Relaxed surfaces of Ag2Mg7Cd4Br6I18 (P312)

Miller indices refer to the conventional cell with roughly a = 14.3 Å, c = 6.7 Å. A slab's termination, or an adsorbate's site, needn't be the most stable one. Unless it was free, the lattice is the bulk crystal's, which may come from another functional.

A (0001) slab (4 Ag, 12 Br, 8 Cd, 36 I and 14 Mg atoms), relaxed in r2SCAN+rVV10 with the first 37 atoms held:
74
Lattice="14.3109 0 0 -7.1554 12.3936 0 0 0 26.1613" pbc="T T F"
Ag 0 0 10.553
Mg 3.431 1.981 10.553
Mg 10.88 1.981 10.553
Mg 0 3.98 10.553
Cd 7.155 4.131 10.553
Cd -3.571 6.201 10.553
Cd 3.571 6.201 10.553
Mg 0 8.262 10.553
Mg 7.155 8.432 10.553
Mg -3.709 10.404 10.553
Mg 3.709 10.404 10.553
Cd 0 12.386 10.553
Br -1.201 2.091 12.11
Br 5.945 10.308 12.11
Br -4.744 12.388 12.11
I 5.875 2.038 12.241
I 9.609 4.069 12.241
I -1.141 6.156 12.221
I 5.983 6.287 12.241
I 2.394 8.328 12.221
I -1.254 10.303 12.221
I 2.302 3.991 12.254
I -4.85 8.405 12.254
I 2.548 12.391 12.254
Ag 0 0 13.907
I 8.436 2.038 15.573
I -2.302 3.991 15.559
I 4.702 4.069 15.573
I 1.141 6.156 15.593
I 8.328 6.287 15.573
I -2.394 8.328 15.593
I 4.85 8.405 15.559
I 1.254 10.303 15.593
I -2.548 12.391 15.559
Br 1.201 2.091 15.704
Br -5.945 10.308 15.704
Br 4.744 12.388 15.704
Ag 0 0 7.888
I 4.581 0 8.816
I 8.432 2.035 8.833
I -2.291 3.968 8.816
I 4.702 4.074 8.833
I 8.332 6.285 8.833
I 4.865 8.426 8.816
Br 1.248 2.174 8.908
I 1.142 6.158 8.855
I -2.394 8.325 8.855
Br -5.897 10.226 8.908
I 1.251 10.304 8.855
Br 4.649 12.388 8.908
Mg 3.421 1.954 17.285
Mg 10.908 1.986 17.285
Mg -0.017 3.958 17.286
Cd 7.155 4.131 17.293
Cd -3.571 6.202 17.295
Cd 3.57 6.2 17.295
Mg 0 8.262 17.287
Mg 7.137 8.453 17.285
Mg -3.719 10.429 17.286
Mg 3.736 10.4 17.286
Cd 0.001 12.385 17.295
Ag 0 0 17.432
Br -1.228 2.141 18.756
Br 5.915 10.259 18.756
Br -4.687 12.386 18.756
I 9.691 0.001 18.974
I 5.879 2.043 18.975
I 2.311 4 18.974
I 9.602 4.07 18.975
I -1.136 6.163 18.952
I 5.985 6.281 18.975
I 2.386 8.328 18.952
I -4.847 8.393 18.974
I -1.25 10.296 18.952

A (11-20) slab (4 Ag, 12 Br, 8 Cd, 36 I and 14 Mg atoms), relaxed in r2SCAN+rVV10 with the first 44 atoms held:
74
Lattice="6.7069 0 0 0 24.7872 0 0 0 30.9595" pbc="T T F"
Cd 0 0.008 11.902
Mg 0 4.131 11.902
Mg 0 8.414 11.902
Ag 0 12.394 11.902
Ag 3.353 12.394 11.902
Mg 0 16.355 11.902
Cd 0 20.656 11.902
I 5.039 6.238 13.043
Br 5.151 10.303 13.103
Br 5.151 14.479 13.112
I 5.019 18.5 13.075
I 5.039 2.09 13.156
I 5.019 22.749 13.183
I 1.701 8.402 14.204
I 1.701 16.383 14.208
I 1.668 4.066 14.296
Br 1.556 12.399 14.313
I 1.701 0.002 14.45
I 1.688 20.718 14.355
Mg 0 10.413 15.333
Mg 0 14.384 15.349
Cd 0 6.193 15.473
Cd 0 18.586 15.487
Mg 0 1.99 15.611
Mg 0 22.807 15.627
I 5.006 12.396 16.509
Br 5.151 0.005 16.646
I 5.019 8.325 16.604
I 5.039 16.459 16.663
I 5.006 3.989 16.752
I 5.006 20.796 16.756
Br 1.556 2.085 17.847
I 1.688 10.356 17.777
I 1.668 14.484 17.804
I 1.688 6.106 17.885
I 1.668 18.631 17.917
Br 1.556 22.696 17.857
Ag 0 0 19.057
Ag 3.353 0 19.057
Mg 0 3.961 19.057
Cd 0 8.262 19.057
Cd 0 12.402 19.057
Mg 0 16.525 19.057
Mg 0 20.807 19.057
I 0.919 8.233 6.854
I 1.063 12.473 7.069
Cd 6.492 6.408 8.634
Mg 6.695 10.339 8.558
Mg 6.562 14.052 8.95
I 5.074 4.18 9.268
I 5.099 16.225 9.431
Br 4.893 12.195 9.532
I 4.789 8.525 9.677
I 0.859 22.717 10.134
I 1.556 2.076 10.663
Br 1.502 10.285 10.66
I 1.51 18.512 10.672
I 1.686 6.296 10.774
Br 1.638 14.404 10.76
Br 5.069 2.011 20.199
I 5.021 18.69 20.186
I 5.197 6.118 20.287
I 5.151 14.47 20.297
Br 5.205 22.679 20.299
I 5.848 10.324 20.825
I 1.918 20.919 21.283
Br 1.814 24.589 21.427
I 1.608 3.832 21.529
I 1.633 16.574 21.691
Mg 0.145 1.659 22.01
Cd 0.215 18.802 22.326
Mg 0.012 22.733 22.401
I 5.644 0.08 23.89
I 5.788 20.627 24.105

A (2-1-11) slab (6 Ag, 18 Br, 12 Cd, 54 I and 21 Mg atoms), relaxed in r2SCAN+rVV10 with the first 37 atoms held:
111
Lattice="15.8045 0 0 -3.633 15.3813 0 0 0 27.6071" pbc="T T F"
I 9.769 2.213 12.101
I -0.03 10.014 12.093
I 6.388 4.788 12.175
I 3.171 7.376 12.171
Br 12.607 12.562 12.216
Br 9.328 15.148 12.222
Ag 0 0 12.53
Mg 12.698 2.458 12.53
Cd 9.325 5.127 12.53
Cd 6.079 7.696 12.53
Mg 2.846 10.254 12.53
Mg -0.512 12.912 12.53
Br 2.844 0.224 12.844
Br -0.427 2.821 12.838
I 8.98 8.064 12.886
I 5.722 10.599 12.89
I 12.263 5.365 12.96
I 2.419 13.108 12.967
I 9.362 11.834 14.44
I 12.517 9.261 14.514
I 6.296 1.525 14.608
Br 3.273 4.145 14.639
I 0.04 6.479 14.606
I 6.12 14.286 14.569
Mg 12.172 12.189 14.876
Mg 9.05 14.644 14.887
Ag 1.423 1.798 14.977
Cd 9.325 1.792 14.982
Cd -0.387 9.491 14.972
Mg 5.953 4.33 15.077
Mg 2.846 6.804 15.066
I 12.354 2.068 15.348
I -0.823 12.5 15.345
Br 11.736 14.84 15.314
I 8.882 4.667 15.439
I 2.521 9.738 15.384
I 5.652 7.147 15.514
I 12.953 6.475 7.149
I 3.348 14.099 7.162
I 3.581 1.24 7.272
I 0.317 3.81 7.261
Br 9.989 9.128 7.427
Br 6.603 11.807 7.436
I 6.141 4.344 7.511
I 9.555 1.702 7.607
I 2.763 6.935 7.559
I -0.473 9.526 7.654
Cd 6.677 1.575 7.833
Cd 3.281 4.135 7.846
Mg -0.035 6.723 7.824
Ag 9.463 11.898 7.898
Mg 12.549 9.52 7.982
Br 12.239 12.075 8.05
Mg 6.47 14.37 8.004
Br 9.032 14.631 8.084
I 6.525 8.246 9.526
I 9.645 5.662 9.602
I 12.986 2.888 9.707
I 3.285 10.679 9.655
I -0.165 13.306 9.701
Br 0.459 0.587 9.756
Mg 9.364 8.622 9.94
Cd 12.542 5.844 9.995
Mg 6.229 11.088 9.953
Ag 10.795 13.541 10.007
Cd 2.816 13.551 10.002
Mg 3.112 0.741 10.118
Mg -0.002 3.208 10.119
I 6.04 1.065 10.613
I -0.343 6.138 10.565
I 12.179 8.812 10.647
Br 8.848 11.185 10.592
I 2.812 3.567 10.69
I 5.791 13.878 10.653
I 12.579 5.832 16.926
I 2.83 13.579 16.918
Br 3.301 0.695 16.965
Br -0.073 3.367 16.966
I 9.248 8.416 17.02
I 6.034 10.991 17.019
Mg 5.985 1.068 17.416
Ag 2.779 3.517 17.394
Mg -0.311 6.064 17.424
Cd 12.251 8.755 17.434
Cd 8.979 11.364 17.394
Mg 5.695 13.92 17.428
Br 5.664 3.801 17.686
Br 2.418 6.404 17.675
I 11.852 11.643 17.846
I 8.548 14.218 17.838
I 8.886 1.351 17.898
I -0.659 8.966 17.899
Ag 5.118 6.438 18.273
Mg 2.751 0.34 19.492
Mg -0.297 2.788 19.506
I 15.78 0.006 19.572
Cd 11.943 5.249 19.652
Cd 2.357 12.929 19.665
Mg 8.909 7.966 19.758
Mg 5.702 10.549 19.76
I 9.066 5.187 19.923
I 12.667 2.575 20.013
I 2.96 10.119 20.001
I -0.439 12.922 19.969
Br 2.306 2.89 20.098
Br 6.237 7.924 20.084
I 5.57 0.692 20.213
I -0.562 5.585 20.208
I 5.258 13.379 20.343
I 11.761 8.112 20.421
I 8.518 10.766 20.467

A (10-11) slab (4 Ag, 12 Br, 8 Cd, 36 I and 14 Mg atoms), relaxed in r2SCAN+rVV10 with the first 39 atoms held:
74
Lattice="14.3109 0 0 7.1554 14.092 0 0 0 29.1407" pbc="T T F"
Mg 10.602 12.342 11.543
Mg 18.02 12.342 11.543
Br 2.411 0.736 11.967
I 8.328 7.918 12.018
I 9.703 0.808 12.093
I 15.451 7.812 12.098
Mg 7.155 10.608 12.481
Mg 14.311 10.459 12.562
Br 20.256 12.999 12.957
I 12.009 5.893 13.099
I 4.702 5.967 13.073
I 13.057 13.047 13.057
Ag 14.311 1.596 13.545
Cd 10.74 8.646 13.543
Cd 17.882 8.646 13.543
I 8.436 4.181 14.04
I 16.705 11.31 13.998
I 9.461 11.393 13.99
Br 15.512 4.29 14.131
Cd 7.155 6.825 14.528
Mg 14.311 6.692 14.6
I 4.607 2.38 14.999
I 13.17 9.4 15.031
I 5.983 9.525 14.986
Br 11.9 2.447 15.128
Mg 3.431 4.934 15.552
Mg 10.88 4.934 15.552
I 8.409 0.56 16.022
I 9.609 7.574 16.042
Br 1.21 0.617 16.118
I 16.613 7.512 16.091
Cd 7.155 3.185 16.498
Ag 14.311 3.192 16.494
Br 13.11 5.771 16.868
I 19.161 12.966 16.897
I 5.875 5.787 17.009
I 11.916 12.914 16.962
Mg 3.447 1.442 17.441
Mg 10.864 1.442 17.441
I 12.031 3.344 7.606
Br 1.41 1.316 7.968
I 8.533 1.183 8.148
Ag 7.513 13.141 8.632
I 11.696 13.42 9.037
Mg 14.308 3.2 9.055
Br 19.175 13.398 9.208
Mg 10.839 1.62 9.565
Mg 3.49 1.871 9.886
I 2.257 4.438 9.855
I 15.565 11.547 10.092
Br 8.474 11.355 10.225
Cd 7.151 0.144 10.549
I 5.879 2.726 10.917
I 19.181 9.807 10.941
Ag 14.234 0.309 11.016
I 11.932 9.742 11.014
Br 12.956 2.685 11.177
Br 2.454 3.879 17.768
I 8.363 11.255 17.809
I 9.674 4.009 17.992
I 15.48 10.969 18.1
Mg 7.099 13.917 18.399
Mg 14.285 13.544 18.571
Br 13.028 2.081 18.786
I 5.906 2.128 18.958
Cd 17.895 11.832 19.267
I 4.737 9.156 19.602
Cd 10.642 12.078 19.604
I 9.529 0.366 19.946
I 2.224 0.602 19.948
Cd 7.125 10.382 20.247
I 13.034 12.559 20.97
I 20.214 12.866 20.966
I 9.552 10.109 21.515

A (3-1-21) slab (6 Ag, 18 Br, 12 Cd, 54 I and 21 Mg atoms), relaxed in r2SCAN+rVV10 with the first 41 atoms held:
111
Lattice="15.8045 0 0 -0.7869 19.5988 0 0 0 25.8616" pbc="T T F"
Br 15.015 15.19 10.897
I 12.999 2.087 11.04
I 15.479 5.438 10.981
Br 12.607 12.086 11.048
Mg 15.293 12.503 11.265
Mg 0 2.517 11.405
I -0.03 9.588 11.565
I 2.419 12.802 11.639
Br -0.36 19.435 11.656
I 2.806 2.961 11.753
Mg 2.846 9.929 11.928
Mg 3.106 0.125 12.034
I 5.722 10.354 12.19
I 6.036 0.541 12.3
I 3.171 7.053 12.299
I 2.663 16.889 12.28
Cd 6.079 7.452 12.567
Cd 5.692 17.241 12.575
Ag 13.595 17.246 12.568
I 8.98 7.897 12.819
I 6.388 4.548 12.949
I 6.12 14.343 12.896
I 8.721 17.601 12.861
Mg 9.05 14.769 13.115
Cd 9.325 4.965 13.209
I 9.362 11.936 13.383
I 9.769 2.036 13.52
Br 11.736 15.065 13.48
I 12.263 5.303 13.565
Mg 12.172 12.389 13.717
Mg 12.698 2.38 13.875
Br 15.378 2.808 14.082
I 12.517 9.463 14.098
I 14.981 12.807 14.094
Br 12.174 19.296 14.249
Ag 0 0 14.489
Cd -0.387 9.8 14.484
Br 2.844 0.295 14.737
I 2.521 10.142 14.821
I 0.04 6.792 14.881
Br -0.351 16.791 14.888
Br 10.069 7.388 7.132
I 15.092 7.741 7.131
I 9.681 17.082 7.157
I 14.774 17.655 7.429
I 12.923 4.438 7.698
Mg 12.48 7.175 7.69
I 2.696 5.426 7.843
I 2.276 15.215 7.841
Br 12.714 14.434 7.917
Mg 12.228 16.92 8.003
Mg -0.044 5.14 8.193
Mg -0.5 14.999 8.316
I 0.328 2.252 8.434
I 6.063 2.93 8.355
I -0.147 12.113 8.419
I 5.791 12.663 8.463
Cd 2.935 12.638 8.821
Cd 3.261 2.783 8.863
I 3.182 9.651 8.966
I 2.76 19.428 9.076
Br 8.724 10.157 9.209
I 6.459 7.216 9.434
Mg 6.046 10.058 9.425
Cd 6.558 0.364 9.488
I 9.421 0.672 9.533
I 6.136 17.008 9.562
Mg 9.329 7.586 9.697
Mg 8.997 17.524 9.926
I 9.647 4.737 10.208
I 12.178 8.045 10.305
Br 9.287 14.695 10.438
Br 11.789 17.75 10.403
Ag 9.855 12.059 10.532
Cd 12.524 5.01 10.689
Ag 12.125 14.891 10.678
Mg 2.383 17.327 15.1
Mg 2.942 7.275 15.299
Br 3.276 4.637 15.367
I 2.756 14.357 15.395
I 5.297 17.474 15.518
I 5.746 7.651 15.583
Mg 5.663 14.59 15.932
I 8.572 15.026 16.115
I 6.185 1.93 16.241
Ag 0.676 4.055 16.166
Mg 5.94 4.74 16.156
I 6.076 11.792 16.211
Cd 8.991 2.179 16.282
I 8.919 5.076 16.295
Cd 8.89 12.105 16.428
I 12.532 2.777 16.689
I 11.821 12.611 16.665
Mg 11.94 19.521 16.853
Cd 12.191 9.58 16.989
Br 15.315 0.185 17.352
I 9.385 9.475 17.422
Mg 14.951 17.182 17.415
I 9.143 19.426 17.437
I 15.087 10.162 17.45
I 12.21 16.808 17.589
Mg -0.215 7.233 17.664
Br 2.326 7.792 17.832
I 12.812 6.944 17.948
I 1.97 17.903 17.941
Cd 2.425 15.059 18.167
Ag 2.859 5.024 18.316
Br 0.239 4.798 18.646
Br 5.402 5.025 18.623
I -0.261 14.604 18.635
I 5.069 14.818 18.838
